Relaxed structures: Pt3In2 with Au on 4 of 12 Pt sites and Zn on 4 of 8 In sites

The cell and atoms relaxed within their starting symmetry. The learned potential PET-MAD chose the sites of any additives.

The crystal (Au4In4Pt8Zn4), relaxed in r2SCAN:
{"group": "Ama2", "cell": {"a": 13.582, "b": 9.735, "c": 5.522}, "sites": [["Au", "8c", 0.1122, 0.0804, 0.7508], ["In", "8c", 0.0812, 0.3308, 0.0021], ["Pt", "8c", 0.0934, 0.0809, 0.2486], ["Pt", "8c", 0.0978, 0.3321, 0.5012], ["Zn", "4b", 0.25, 0.1842, 0.4311], ["Zn", "4b", 0.25, 0.4805, 0.5634]]}
